Relaxed structures: P63/mmc Zn(0001) on F-43m BeS(110)

11 cells of Zn(0001) on 4 of BeS(110), with [5-4-10] along [1-10]; the film is strained by +4.2% and −2.3% in the plane and −2.4% along its normal. The learned potential PET-MAD placed the film on the substrate, for up to three pairs of terminations. DFT then relaxed up to 6 Å on each side of the interface, with the rest of the substrate held and the rest of the film rigid, and the same atoms of each slab alone.

The interface (Be44S44Zn55), relaxed in r2SCAN+rVV10:
143
Lattice="6.8798 0 0 0 9.7294 0 0 0 43.2" pbc="T T F"
S 1.717 3.59 6.784
S 5.157 3.59 6.784
S 1.717 8.455 6.784
S 5.157 8.455 6.784
Be 3.438 4.526 7.276
Be 6.877 4.526 7.276
Be 3.438 9.39 7.276
Be 6.877 9.39 7.276
Be 1.722 2.434 8.534
Be 5.162 2.434 8.534
Be 1.722 7.299 8.534
Be 5.162 7.299 8.534
S 0.002 1.22 8.592
S 3.441 1.22 8.592
S 0.002 6.085 8.592
S 3.441 6.085 8.592
S 1.72 3.641 10.29
S 5.16 3.641 10.29
Be 0.001 4.861 10.321
Be 3.441 4.861 10.321
S 1.72 8.506 10.29
S 5.16 8.506 10.29
Be 0.001 9.726 10.321
Be 3.441 9.726 10.321
S 0 1.216 12.014
S 3.44 1.216 12.014
Be 1.72 2.432 12.014
Be 5.16 2.432 12.014
S 0 6.081 12.014
S 3.44 6.081 12.014
Be 1.72 7.297 12.014
Be 5.16 7.297 12.014
Be 0 0 13.734
Be 3.44 0 13.734
S 1.72 3.649 13.734
S 5.16 3.649 13.734
Be 0 4.865 13.734
Be 3.44 4.865 13.734
S 1.72 8.513 13.734
S 5.16 8.513 13.734
S 0 1.216 15.454
S 3.44 1.216 15.454
Be 1.72 2.432 15.454
Be 5.16 2.432 15.454
S 0 6.081 15.454
S 3.44 6.081 15.454
Be 1.72 7.297 15.454
Be 5.16 7.297 15.454
Be 0 0 17.174
Be 3.44 0 17.174
S 1.72 3.649 17.174
S 5.16 3.649 17.174
Be 0 4.865 17.174
Be 3.44 4.865 17.174
S 1.72 8.513 17.174
S 5.16 8.513 17.174
S 0 1.216 18.893
S 3.44 1.216 18.893
Be 1.72 2.432 18.893
Be 5.16 2.432 18.893
S 0 6.081 18.893
S 3.44 6.081 18.893
Be 1.72 7.297 18.893
Be 5.16 7.297 18.893
S 1.719 3.639 20.61
S 5.159 3.639 20.615
Be 0 4.859 20.595
Be 3.439 4.86 20.594
S 1.719 8.509 20.606
S 5.16 8.508 20.608
Be 3.44 9.728 20.596
Be 6.878 9.728 20.597
S 3.436 1.222 22.331
S 6.878 1.223 22.331
S 0.001 6.088 22.32
S 3.439 6.091 22.317
Be 1.718 2.44 22.367
Be 5.157 2.432 22.369
Be 1.719 7.304 22.353
Be 5.16 7.305 22.361
Be 0.01 4.596 23.708
Be 3.435 4.598 23.699
Be 3.435 9.441 23.704
Be 6.875 9.441 23.703
S 1.725 3.605 24.101
S 5.16 3.62 24.099
S 1.714 8.455 24.09
S 5.155 8.458 24.096
Zn 5.08 3.483 27.004
Zn 4.456 0.845 27.22
Zn 0.077 1.721 27.229
Zn 2.584 2.612 27.195
Zn 0.696 4.382 27.249
Zn 3.225 5.27 27.249
Zn 5.721 6.151 27.211
Zn 1.334 7.028 27.155
Zn 1.966 9.698 27.223
Zn 3.834 7.915 27.251
Zn 6.348 8.807 27.269
Zn 0.471 0.276 29.63
Zn 2.979 1.163 29.625
Zn 5.473 2.05 29.598
Zn 1.091 2.92 29.599
Zn 3.6 3.803 29.613
Zn 6.092 4.685 29.611
Zn 1.716 5.574 29.6
Zn 4.217 6.453 29.619
Zn 6.724 7.339 29.625
Zn 2.344 8.232 29.604
Zn 4.848 9.118 29.604
Zn 4.437 0.84 31.877
Zn 0.059 1.724 31.877
Zn 2.56 2.609 31.877
Zn 5.062 3.493 31.877
Zn 0.684 4.378 31.877
Zn 3.186 5.262 31.877
Zn 5.687 6.147 31.877
Zn 1.309 7.031 31.877
Zn 3.811 7.916 31.877
Zn 6.313 8.8 31.877
Zn 1.935 9.685 31.877
Zn 0.49 0.271 34.136
Zn 2.992 1.156 34.136
Zn 5.493 2.04 34.136
Zn 1.115 2.925 34.136
Zn 3.617 3.809 34.136
Zn 6.119 4.694 34.136
Zn 1.741 5.578 34.136
Zn 4.242 6.463 34.136
Zn 6.744 7.347 34.136
Zn 2.366 8.232 34.136
Zn 4.868 9.116 34.136
Zn 4.441 0.833 36.484
Zn 0.063 1.718 36.484
Zn 2.565 2.602 36.484
Zn 5.067 3.486 36.484
Zn 0.689 4.371 36.484
Zn 3.19 5.255 36.484
Zn 5.692 6.14 36.484
Zn 1.314 7.024 36.484
Zn 3.816 7.909 36.484
Zn 6.317 8.793 36.484
Zn 1.939 9.678 36.484

The strained slab of P63/mmc Zn(0001) alone (Zn55), relaxed in r2SCAN+rVV10:
55
Lattice="6.8798 0 0 0 9.7294 0 0 0 22.4" pbc="T T F"
Zn 4.451 0.847 6.567
Zn 0.073 1.731 6.567
Zn 2.575 2.616 6.567
Zn 5.076 3.5 6.567
Zn 0.698 4.385 6.567
Zn 3.2 5.269 6.567
Zn 5.702 6.154 6.567
Zn 1.324 7.038 6.567
Zn 3.825 7.923 6.567
Zn 6.327 8.807 6.567
Zn 1.949 9.692 6.567
Zn 0.467 0.273 8.948
Zn 2.969 1.158 8.948
Zn 5.471 2.042 8.948
Zn 1.093 2.927 8.948
Zn 3.594 3.811 8.948
Zn 6.096 4.696 8.948
Zn 1.718 5.58 8.948
Zn 4.22 6.465 8.948
Zn 6.722 7.349 8.948
Zn 2.344 8.233 8.948
Zn 4.845 9.118 8.948
Zn 4.433 0.845 11.198
Zn 0.055 1.729 11.198
Zn 2.557 2.614 11.198
Zn 5.059 3.498 11.198
Zn 0.681 4.383 11.198
Zn 3.182 5.267 11.198
Zn 5.684 6.152 11.198
Zn 1.306 7.036 11.198
Zn 3.808 7.921 11.198
Zn 6.309 8.805 11.198
Zn 1.931 9.69 11.198
Zn 0.486 0.276 13.457
Zn 2.988 1.16 13.457
Zn 5.49 2.045 13.457
Zn 1.112 2.929 13.457
Zn 3.614 3.814 13.457
Zn 6.115 4.698 13.457
Zn 1.737 5.583 13.457
Zn 4.239 6.467 13.457
Zn 6.741 7.352 13.457
Zn 2.363 8.236 13.457
Zn 4.865 9.121 13.457
Zn 4.438 0.838 15.805
Zn 0.06 1.722 15.805
Zn 2.562 2.607 15.805
Zn 5.063 3.491 15.805
Zn 0.685 4.376 15.805
Zn 3.187 5.26 15.805
Zn 5.689 6.145 15.805
Zn 1.311 7.029 15.805
Zn 3.812 7.914 15.805
Zn 6.314 8.798 15.805
Zn 1.936 9.683 15.805
